Relaxed structures from a DFT study of these cases:
- the reaction Mg* + Cl* + CF3COOH(g) → Mg(CF3COO)* + HCl(g) at a top Mg atom (originally bonded to 5 Cl) on MgCl2(10-14)
- the reaction Mg(CF3COO)* + Cl* → Mg vacancy + MgCl(CF3COO)(g) at a top Mg atom (originally bonded to 5 Cl) on MgCl2(10-14)
- the reaction Mg* + 2 Cl* → Mg vacancy + MgCl2(g) at a top Mg atom (originally bonded to 5 Cl) on MgCl2(10-14)
- the reaction Mg* + 2 Cl* + CF3COOH(g) → Mg vacancy + MgCl(CF3COO)(g) + HCl(g) at a top Mg atom (originally bonded to 5 Cl) on MgCl2(10-14)
- the etch reaction MgCl2(s) + CF3COOH(g) → MgCl(CF3COO)(g) + HCl(g) of bulk MgCl2 (R-3m)
- a top Mg atom (originally bonded to 5 Cl) carrying 1 CF3COO (the surface has 1 Cl fewer) on MgCl2(10-14)

They can include metastable forms and reference structures, such as a clean host or a free molecule. Learned potentials proposed many of the starting structures, and made any amorphous part.

A slab (2 C, 47 Cl, 3 F, 24 Mg and 2 O atoms), relaxed in r2SCAN+rVV10 with the first 18 atoms held:
78
Lattice="13.0282 0 0 -5.1109 11.9838 0 0 0 27.5" pbc="T T F"
Cl 9.892 1.832 6.002
Cl 6.869 3.83 6.003
Cl 3.846 5.826 6.003
Cl 0.823 7.823 6.002
Cl -2.2 9.82 6
Cl 7.805 11.818 6
Cl 5.068 1.102 6.438
Cl 2.045 3.099 6.439
Cl -0.978 5.096 6.438
Cl 9.027 7.093 6.437
Cl 6.004 9.091 6.437
Cl 2.981 11.088 6.437
Mg 7.574 1.609 6.532
Mg 4.551 3.606 6.533
Mg 1.528 5.603 6.533
Mg -1.496 7.6 6.531
Mg 8.51 9.597 6.531
Mg 5.486 11.595 6.531
Mg 4.968 0.948 8.912
Mg 1.93 2.934 8.917
Mg -1.104 4.915 8.93
Mg 8.91 6.908 8.93
Mg 5.898 8.921 8.915
Mg 2.879 10.937 8.911
Cl 2.524 0.517 8.959
Cl 7.439 1.404 8.958
Cl -0.527 2.501 8.976
Cl 4.409 3.395 8.958
Cl 9.472 4.482 9.007
Cl 1.37 5.382 8.959
Cl 6.463 6.49 8.978
Cl -1.65 7.365 8.963
Cl 3.441 8.519 8.959
Cl 8.369 9.365 8.957
Cl 0.426 10.508 8.952
Cl 5.349 11.381 8.956
Cl 4.918 0.847 11.428
Cl 1.872 2.846 11.424
Cl 3.913 6.004 11.404
Cl 0.906 7.969 11.435
Cl 5.839 8.836 11.422
Cl -2.098 9.954 11.436
Cl 2.805 10.851 11.428
Cl -5.086 11.946 11.404
Mg 2.472 0.432 11.473
Cl 9.981 1.918 11.544
Mg -0.574 2.396 11.497
Mg 9.398 4.369 11.538
Cl -1.17 4.807 11.459
Mg 6.387 6.411 11.498
Cl 8.838 6.805 11.46
Mg 3.383 8.438 11.471
Mg 0.356 10.404 11.459
Cl 6.918 3.951 11.562
Mg 3.691 5.785 13.816
Mg 7.831 11.658 13.817
Mg 0.759 7.771 13.865
Mg -2.219 9.741 13.867
Cl 2.376 0.242 13.955
Mg 10.035 1.671 14.005
Cl -0.589 2.196 14.015
Mg 6.683 3.937 14.034
Cl 9.255 4.136 13.995
Cl 6.205 6.339 14.019
Cl 3.244 8.274 13.955
Cl 0.272 10.276 13.963
Cl 4.316 3.541 14.097
Cl 5.525 11.336 14.107
Cl 1.402 5.55 14.397
Cl -1.543 7.525 14.385
Cl 8.516 9.461 14.401
O 8.683 1.322 15.357
O 6.877 2.645 15.477
C 7.619 1.724 15.863
F 5.833 0.81 17.142
C 7.154 1.002 17.154
F 2.64 11.805 17.304
F 7.459 1.767 18.216

A slab (2 C, 47 Cl, 3 F, 24 Mg and 2 O atoms), relaxed in r2SCAN+rVV10 with the first 18 atoms held:
78
Lattice="13.0282 0 0 -5.1109 11.9838 0 0 0 27.5" pbc="T T F"
Cl 9.892 1.832 6.002
Cl 6.869 3.83 6.003
Cl 3.846 5.826 6.003
Cl 0.823 7.823 6.002
Cl -2.2 9.82 6
Cl 7.805 11.818 6
Cl 5.068 1.102 6.438
Cl 2.045 3.099 6.439
Cl -0.978 5.096 6.438
Cl 9.027 7.093 6.437
Cl 6.004 9.091 6.437
Cl 2.981 11.088 6.437
Mg 7.574 1.609 6.532
Mg 4.551 3.606 6.533
Mg 1.528 5.603 6.533
Mg -1.496 7.6 6.531
Mg 8.51 9.597 6.531
Mg 5.486 11.595 6.531
Mg 4.961 0.927 8.916
Cl 9.481 4.512 8.944
Mg -1.091 4.917 8.921
Cl 6.463 6.518 8.941
Mg 8.916 6.942 8.906
Cl 3.455 8.506 8.949
Mg 5.902 8.939 8.915
Mg 2.884 10.927 8.916
Cl 2.498 0.512 9.023
Cl 7.436 1.39 8.954
Mg 1.918 2.926 8.951
Cl 4.391 3.375 8.962
Cl 1.379 5.373 8.96
Cl -1.639 7.379 8.95
Cl 8.369 9.4 8.957
Cl 0.433 10.491 8.953
Cl 5.356 11.389 8.961
Cl -0.518 2.498 9.061
Cl 4.948 0.822 11.423
Cl 6.918 3.966 11.389
Mg 9.392 4.433 11.438
Cl -1.18 4.881 11.433
Cl 3.928 5.944 11.39
Cl 8.833 6.858 11.405
Cl 0.936 7.916 11.391
Cl 5.833 8.833 11.432
Cl -2.078 9.911 11.423
Cl 2.828 10.81 11.43
Mg 2.5 0.412 11.538
Cl 9.95 1.994 11.481
Cl 1.861 2.842 11.522
Mg 6.391 6.412 11.451
Mg 3.392 8.393 11.461
Mg 0.383 10.373 11.465
Mg -0.619 2.467 11.639
Cl 0.023 0.039 11.701
O -1.106 2.612 13.683
Mg 6.77 3.742 13.814
Mg 3.786 5.681 13.806
Mg 0.797 7.646 13.806
Mg -2.141 9.635 13.849
Mg 9.814 1.929 13.924
Cl 9.197 4.392 13.896
Cl 6.244 6.235 13.939
Cl 0.348 10.124 13.949
Cl 2.656 0.108 13.98
Cl 3.27 8.16 13.955
Mg 8.042 11.68 14.123
Cl 4.465 3.466 14.341
Cl 1.464 5.399 14.309
Cl -1.504 7.398 14.344
Cl 7.519 1.557 14.403
Cl 5.632 11.749 14.424
Cl 8.598 9.434 14.535
C -0.552 2.363 14.8
O 0.278 1.493 15.045
F -1.243 4.429 15.829
F 10.542 2.645 16.041
C -1.177 3.124 15.992
F -0.615 2.84 17.146

A slab (2 C, 47 Cl, 3 F, 24 Mg and 2 O atoms), relaxed in r2SCAN+rVV10 with the first 18 atoms held:
78
Lattice="13.0282 0 0 -5.1109 11.9838 0 0 0 27.5" pbc="T T F"
Cl 9.892 1.832 6.002
Cl 6.869 3.83 6.003
Cl 3.846 5.826 6.003
Cl 0.823 7.823 6.002
Cl -2.2 9.82 6
Cl 7.805 11.818 6
Cl 5.068 1.102 6.438
Cl 2.045 3.099 6.439
Cl -0.978 5.096 6.438
Cl 9.027 7.093 6.437
Cl 6.004 9.091 6.437
Cl 2.981 11.088 6.437
Mg 7.574 1.609 6.532
Mg 4.551 3.606 6.533
Mg 1.528 5.603 6.533
Mg -1.496 7.6 6.531
Mg 8.51 9.597 6.531
Mg 5.486 11.595 6.531
Mg 4.972 0.94 8.917
Mg 1.938 2.924 8.916
Cl 6.458 6.509 8.944
Mg 8.914 6.914 8.921
Cl 3.441 8.515 8.941
Mg 5.894 8.939 8.906
Cl 0.432 10.503 8.948
Mg 2.879 10.936 8.915
Cl 2.521 0.504 8.952
Cl 7.444 1.402 8.962
Cl -0.525 2.509 9.022
Cl 4.413 3.387 8.954
Mg -1.105 4.923 8.951
Cl 1.368 5.372 8.962
Cl -1.644 7.37 8.959
Cl 8.366 9.375 8.95
Cl 5.346 11.397 8.958
Cl 9.487 4.495 9.061
Cl 4.916 0.823 11.431
Cl 1.924 2.819 11.422
Cl 3.896 5.963 11.389
Mg 6.369 6.43 11.438
Cl 8.826 6.877 11.434
Cl 0.906 7.94 11.39
Cl 5.81 8.855 11.405
Cl -2.088 9.913 11.39
Cl 2.809 10.829 11.432
Cl 7.927 11.908 11.421
Mg 2.471 0.385 11.464
Mg -0.524 2.409 11.536
Cl 6.928 3.991 11.481
Cl -1.163 4.838 11.522
Mg 3.368 8.409 11.452
Mg 0.368 10.389 11.46
Mg 9.386 4.463 11.639
Cl 10.027 2.035 11.699
O 8.899 4.606 13.685
Mg 3.748 5.74 13.815
Mg 0.762 7.678 13.806
Mg -2.228 9.641 13.805
Mg 7.863 11.632 13.846
Cl 2.434 0.136 13.948
Mg 6.791 3.925 13.925
Cl 6.175 6.389 13.897
Cl 3.222 8.233 13.939
Cl -0.368 2.103 13.979
Cl 0.245 10.156 13.955
Mg 10.128 1.69 14.12
Cl 1.443 5.463 14.342
Cl -1.56 7.395 14.31
Cl 8.499 9.393 14.34
Cl 7.719 1.759 14.422
Cl 4.496 3.554 14.403
Cl 5.575 11.427 14.532
C 9.452 4.354 14.802
O 10.283 3.484 15.047
F 8.762 6.416 15.839
F 7.513 4.634 16.039
C 8.824 5.11 15.996
F 9.382 4.819 17.15

A slab (2 C, 47 Cl, 3 F, 24 Mg and 2 O atoms), relaxed in r2SCAN+rVV10 with the first 18 atoms held:
78
Lattice="13.0282 0 0 -5.1109 11.9838 0 0 0 27.5" pbc="T T F"
Cl 9.892 1.832 6.002
Cl 6.869 3.83 6.003
Cl 3.846 5.826 6.003
Cl 0.823 7.823 6.002
Cl -2.2 9.82 6
Cl 7.805 11.818 6
Cl 5.068 1.102 6.438
Cl 2.045 3.099 6.439
Cl -0.978 5.096 6.438
Cl 9.027 7.093 6.437
Cl 6.004 9.091 6.437
Cl 2.981 11.088 6.437
Mg 7.574 1.609 6.532
Mg 4.551 3.606 6.533
Mg 1.528 5.603 6.533
Mg -1.496 7.6 6.531
Mg 8.51 9.597 6.531
Mg 5.486 11.595 6.531
Mg 4.957 0.935 8.918
Mg 1.931 2.928 8.922
Mg -1.092 4.926 8.926
Mg 8.917 6.922 8.921
Mg 5.897 8.932 8.917
Mg 2.876 10.927 8.917
Cl 2.5 0.508 8.975
Cl 7.435 1.392 8.959
Cl -0.522 2.505 9.005
Cl 4.405 3.385 8.956
Cl 9.49 4.496 8.988
Cl 1.38 5.38 8.958
Cl 6.464 6.512 8.967
Cl -1.642 7.379 8.955
Cl 3.445 8.504 8.959
Cl 8.366 9.382 8.958
Cl 0.426 10.499 8.965
Cl 5.347 11.385 8.96
Cl 4.898 0.84 11.431
Cl 1.894 2.838 11.437
Cl 6.953 3.976 11.415
Cl -1.156 4.856 11.446
Cl 3.926 5.957 11.432
Cl 8.853 6.837 11.436
Cl 0.91 7.949 11.434
Cl 5.824 8.837 11.435
Cl -2.103 9.951 11.417
Cl 2.816 10.822 11.432
Mg 2.448 0.416 11.492
Mg -0.566 2.435 11.531
Mg 9.425 4.412 11.514
Mg 6.402 6.418 11.485
Mg 3.376 8.4 11.472
Mg 0.365 10.406 11.481
Cl 7.888 11.961 11.53
Cl 10.001 1.966 11.586
Mg 6.765 3.705 13.824
Mg -2.27 9.685 13.826
Mg 3.777 5.725 13.852
Mg 0.757 7.726 13.856
Cl 2.407 0.213 13.997
Cl -0.592 2.344 13.982
Cl 9.239 4.316 14.021
Cl 6.26 6.229 13.963
Cl 3.272 8.246 13.963
Cl 0.243 10.209 13.963
Mg 7.863 11.774 13.974
Cl 7.464 1.455 14.146
Mg 9.828 1.902 14.063
Cl 8.415 9.456 14.214
Cl 4.457 3.494 14.373
Cl 1.466 5.516 14.394
Cl -1.564 7.479 14.376
O 5.893 11.853 14.557
C 10.825 0.319 15.734
O 10.108 1.282 16.014
F 7.897 11.795 16.331
C 6.602 11.663 16.816
F 6.371 10.37 16.976
F 11.662 0.29 17.978

A molecule (2 C, 1 Cl, 3 F, 1 Mg and 2 O atoms), relaxed in r2SCAN+rVV10:
9
pbc="F F F"
Mg -1.352 1.425 -1.087
Cl -2.651 2.809 -2.145
O 0.06 0 -1.22
C 0.01 -0.033 0.039
C 0.953 -1.008 0.772
F 0.829 -2.237 0.263
F 0.695 -1.057 2.074
F 2.219 -0.605 0.601
O -0.765 0.706 0.702
